Relaxed structures: Pm-3m HoTl(100) on P63/mmc SrCuAs(10-10)

5 cells of HoTl(100) on 2 of SrCuAs(10-10), with [02-1] along [1-210]; the film is strained by +2.0% and +1.7% in the plane and −3.3% along its normal. The learned potential PET-MAD placed the film on the substrate, for up to three pairs of terminations. DFT then relaxed up to 6 Å on each side of the interface, with the rest of the substrate held and the rest of the film rigid, and the same atoms of each slab alone.

The interface (24 As, 24 Cu, 20 Ho, 24 Sr and 20 Tl atoms), relaxed in r2SCAN+rVV10:
112
Lattice="8.484 0 0 0 8.5123 0 0 0 50.4" pbc="T T F"
Cu 2.121 6.383 6.807
Cu 6.363 6.383 6.807
As 0 6.378 7.642
As 4.242 6.378 7.642
Sr 2.124 0.025 8.913
Sr 6.366 0.025 8.913
Sr 2.122 4.232 8.911
Sr 6.364 4.232 8.911
As 0.001 2.127 10.036
As 4.243 2.127 10.036
Cu 4.239 6.385 10.081
Cu 8.482 6.385 10.081
Cu 2.122 2.131 11.303
Cu 6.364 2.131 11.303
As 2.119 6.383 11.293
As 6.361 6.383 11.293
Sr 0 0 12.522
Sr 4.242 0 12.522
Sr 0 4.256 12.522
Sr 4.242 4.256 12.522
As 2.121 2.128 13.747
As 6.363 2.128 13.747
Cu 2.121 6.384 13.747
Cu 6.363 6.384 13.747
Cu 0 2.128 14.971
Cu 4.242 2.128 14.971
As 0 6.384 14.971
As 4.242 6.384 14.971
Sr 2.121 0 16.196
Sr 6.363 0 16.196
Sr 2.121 4.256 16.196
Sr 6.363 4.256 16.196
As 0 2.128 17.421
As 4.242 2.128 17.421
Cu 0 6.384 17.421
Cu 4.242 6.384 17.421
Cu 2.121 2.128 18.645
Cu 6.363 2.128 18.645
As 2.121 6.384 18.645
As 6.363 6.384 18.645
Sr 0 0 19.87
Sr 4.242 0 19.87
Sr 0 4.256 19.87
Sr 4.242 4.256 19.87
As 2.121 2.128 21.094
As 6.363 2.128 21.094
Cu 2.121 6.384 21.094
Cu 6.363 6.384 21.094
Cu 0 2.128 22.319
Cu 4.242 2.128 22.319
As 0 6.384 22.319
As 4.242 6.384 22.319
Sr 6.362 4.25 23.548
Sr 2.129 4.259 23.537
Sr 2.131 8.496 23.544
Sr 6.363 8.488 23.541
Cu 0.006 6.374 24.748
As 0.006 2.107 24.766
As 4.247 2.097 24.793
Cu 4.257 6.385 24.763
Cu 6.374 2.036 25.964
Cu 2.128 2.13 25.97
As 2.136 6.357 25.959
As 6.375 6.386 25.989
Sr 4.271 4.291 27.195
Sr 8.447 4.259 27.156
Sr 0.097 8.404 27.199
Sr 4.214 8.424 27.339
As 6.392 1.86 28.373
As 2.042 2.162 28.381
Cu 8.373 2.193 29.698
Cu 3.026 3.786 29.887
Ho 5.661 3.072 30.743
Ho 7.065 8.232 30.688
Ho 2.206 1.069 30.901
Ho 0.592 4.734 30.889
Ho 3.842 6.235 31.047
Tl 4.739 0.427 32.629
Tl 8.174 2.136 32.558
Tl 6.518 5.58 32.59
Tl 1.199 7.217 32.649
Tl 3.064 3.648 32.706
Ho 5.632 2.971 34.446
Ho 2.168 1.197 34.524
Ho 0.496 4.623 34.505
Ho 3.877 6.34 34.467
Ho 7.26 8.104 34.471
Tl 4.734 0.402 36.331
Tl 8.128 2.104 36.331
Tl 3.037 3.807 36.331
Tl 6.431 5.509 36.331
Tl 1.341 7.212 36.331
Ho 2.189 1.253 38.136
Ho 5.582 2.956 38.136
Ho 0.492 4.658 38.136
Ho 3.886 6.361 38.136
Ho 7.279 8.063 38.136
Tl 4.738 0.405 40.023
Tl 8.132 2.108 40.023
Tl 3.041 3.81 40.023
Tl 6.435 5.513 40.023
Tl 1.344 7.215 40.023
Ho 2.189 1.25 41.841
Ho 5.582 2.953 41.841
Ho 0.492 4.655 41.841
Ho 3.886 6.358 41.841
Ho 7.279 8.06 41.841
Tl 4.736 0.396 43.519
Tl 8.129 2.098 43.519
Tl 3.039 3.8 43.519
Tl 6.433 5.503 43.519
Tl 1.342 7.205 43.519

The strained slab of Pm-3m HoTl(100) alone (20 Ho and 20 Tl atoms), relaxed in r2SCAN+rVV10:
40
Lattice="8.484 0 0 0 8.5123 0 0 0 25.92" pbc="T T F"
Ho 2.23 1.13 6.756
Ho 5.624 2.832 6.756
Ho 0.533 4.535 6.756
Ho 3.927 6.237 6.756
Ho 7.321 7.939 6.756
Tl 4.776 0.278 8.371
Tl 8.169 1.981 8.371
Tl 3.079 3.683 8.371
Tl 6.472 5.386 8.371
Tl 1.382 7.088 8.371
Ho 2.23 1.13 10.3
Ho 5.624 2.832 10.3
Ho 0.533 4.535 10.3
Ho 3.927 6.237 10.3
Ho 7.321 7.94 10.3
Tl 4.776 0.279 12.095
Tl 8.169 1.982 12.095
Tl 3.079 3.684 12.095
Tl 6.472 5.386 12.095
Tl 1.382 7.089 12.095
Ho 2.23 1.13 13.899
Ho 5.624 2.833 13.899
Ho 0.534 4.535 13.899
Ho 3.927 6.238 13.899
Ho 7.321 7.94 13.899
Tl 4.779 0.282 15.787
Tl 8.173 1.985 15.787
Tl 3.083 3.687 15.787
Tl 6.476 5.39 15.787
Tl 1.386 7.092 15.787
Ho 2.23 1.128 17.604
Ho 5.624 2.83 17.604
Ho 0.534 4.532 17.604
Ho 3.927 6.235 17.604
Ho 7.321 7.938 17.604
Tl 4.777 0.273 19.283
Tl 8.171 1.975 19.283
Tl 3.08 3.678 19.283
Tl 6.474 5.38 19.283
Tl 1.384 7.083 19.283

The interface (24 As, 24 Cu, 20 Ho, 24 Sr and 20 Tl atoms), relaxed in r2SCAN+rVV10:
112
Lattice="8.484 0 0 0 8.5123 0 0 0 50.4" pbc="T T F"
Cu 2.121 6.383 6.875
Cu 6.363 6.383 6.875
As 0 6.378 7.71
As 4.242 6.378 7.71
Sr 2.124 0.025 8.98
Sr 6.366 0.025 8.98
Sr 2.122 4.232 8.978
Sr 6.364 4.232 8.978
As 0.001 2.127 10.104
As 4.243 2.127 10.104
Cu 4.239 6.385 10.148
Cu 8.482 6.385 10.148
Cu 2.122 2.131 11.37
Cu 6.364 2.131 11.37
As 2.119 6.383 11.36
As 6.361 6.383 11.36
Sr 0 0 12.59
Sr 4.242 0 12.59
Sr 0 4.256 12.59
Sr 4.242 4.256 12.59
As 2.121 2.128 13.814
As 6.363 2.128 13.814
Cu 2.121 6.384 13.814
Cu 6.363 6.384 13.814
Cu 0 2.128 15.039
Cu 4.242 2.128 15.039
As 0 6.384 15.039
As 4.242 6.384 15.039
Sr 2.121 0 16.263
Sr 6.363 0 16.263
Sr 2.121 4.256 16.263
Sr 6.363 4.256 16.263
As 0 2.128 17.488
As 4.242 2.128 17.488
Cu 0 6.384 17.488
Cu 4.242 6.384 17.488
Cu 2.121 2.128 18.712
Cu 6.363 2.128 18.712
As 2.121 6.384 18.712
As 6.363 6.384 18.712
Sr 0 0 19.937
Sr 4.242 0 19.937
Sr 0 4.256 19.937
Sr 4.242 4.256 19.937
As 2.121 2.128 21.162
As 6.363 2.128 21.162
Cu 2.121 6.384 21.162
Cu 6.363 6.384 21.162
Cu 0 2.128 22.386
Cu 4.242 2.128 22.386
As 0 6.384 22.386
As 4.242 6.384 22.386
Sr 2.117 4.29 23.617
Sr 6.363 4.282 23.626
Sr 2.118 8.496 23.625
Sr 6.364 8.488 23.614
As 4.238 2.135 24.834
As 8.483 2.137 24.834
Cu 4.239 6.393 24.834
Cu 8.482 6.392 24.844
Cu 6.37 2.109 25.945
Cu 2.108 2.165 25.953
As 2.126 6.405 26.06
As 6.351 6.389 26.058
Sr 4.197 4.335 27.326
Sr 4.281 8.464 27.332
Sr 0.01 4.404 27.392
Sr 8.461 8.405 27.381
As 2.098 2.026 28.324
As 6.369 2.261 28.312
Cu 8.471 2.151 29.593
Cu 4.227 2.16 29.676
Tl 8.452 6.454 30.425
Tl 5.019 4.715 30.78
Tl 3.382 8.159 30.782
Tl 6.492 1.014 30.895
Tl 1.935 3.369 30.868
Ho 7.688 3.829 32.244
Ho 0.734 0.552 32.266
Ho 2.449 5.829 32.519
Ho 5.952 7.051 32.513
Ho 4.203 2.188 32.687
Tl 5.038 4.708 34.339
Tl 8.442 6.45 34.32
Tl 3.372 8.18 34.34
Tl 6.806 1.329 34.365
Tl 1.599 3.061 34.362
Ho 0.808 0.491 36.157
Ho 4.202 2.193 36.157
Ho 7.596 3.896 36.157
Ho 2.505 5.598 36.157
Ho 5.899 7.301 36.157
Tl 6.747 1.342 37.961
Tl 1.657 3.044 37.961
Tl 5.051 4.747 37.961
Tl 8.444 6.449 37.961
Tl 3.354 8.152 37.961
Ho 0.808 0.487 39.796
Ho 4.202 2.189 39.796
Ho 7.596 3.892 39.796
Ho 2.505 5.594 39.796
Ho 5.899 7.297 39.796
Tl 6.746 1.337 41.755
Tl 1.655 3.04 41.755
Tl 5.049 4.742 41.755
Tl 8.442 6.445 41.755
Tl 3.352 8.147 41.755
Ho 0.803 0.479 43.414
Ho 4.197 2.181 43.414
Ho 7.591 3.884 43.414
Ho 2.5 5.586 43.414
Ho 5.894 7.289 43.414

The strained slab of Pm-3m HoTl(100) alone (20 Ho and 20 Tl atoms), relaxed in r2SCAN+rVV10:
40
Lattice="8.484 0 0 0 8.5123 0 0 0 25.92" pbc="T T F"
Tl 6.744 1.367 6.666
Tl 1.653 3.07 6.666
Tl 5.047 4.772 6.666
Tl 8.44 6.475 6.666
Tl 3.35 8.177 6.666
Ho 0.804 0.517 8.302
Ho 4.198 2.22 8.302
Ho 7.592 3.922 8.302
Ho 2.501 5.625 8.302
Ho 5.895 7.327 8.302
Tl 6.744 1.37 10.163
Tl 1.654 3.072 10.163
Tl 5.047 4.775 10.163
Tl 8.441 6.477 10.163
Tl 3.35 8.18 10.163
Ho 0.805 0.519 12.026
Ho 4.199 2.221 12.026
Ho 7.592 3.924 12.026
Ho 2.502 5.626 12.026
Ho 5.895 7.329 12.026
Tl 6.744 1.37 13.83
Tl 1.653 3.072 13.83
Tl 5.047 4.775 13.83
Tl 8.441 6.477 13.83
Tl 3.35 8.18 13.83
Ho 0.805 0.515 15.665
Ho 4.199 2.217 15.665
Ho 7.592 3.92 15.665
Ho 2.502 5.622 15.665
Ho 5.895 7.325 15.665
Tl 6.742 1.365 17.624
Tl 1.652 3.068 17.624
Tl 5.045 4.77 17.624
Tl 8.439 6.473 17.624
Tl 3.349 8.175 17.624
Ho 0.8 0.507 19.283
Ho 4.194 2.209 19.283
Ho 7.587 3.912 19.283
Ho 2.497 5.614 19.283
Ho 5.89 7.317 19.283
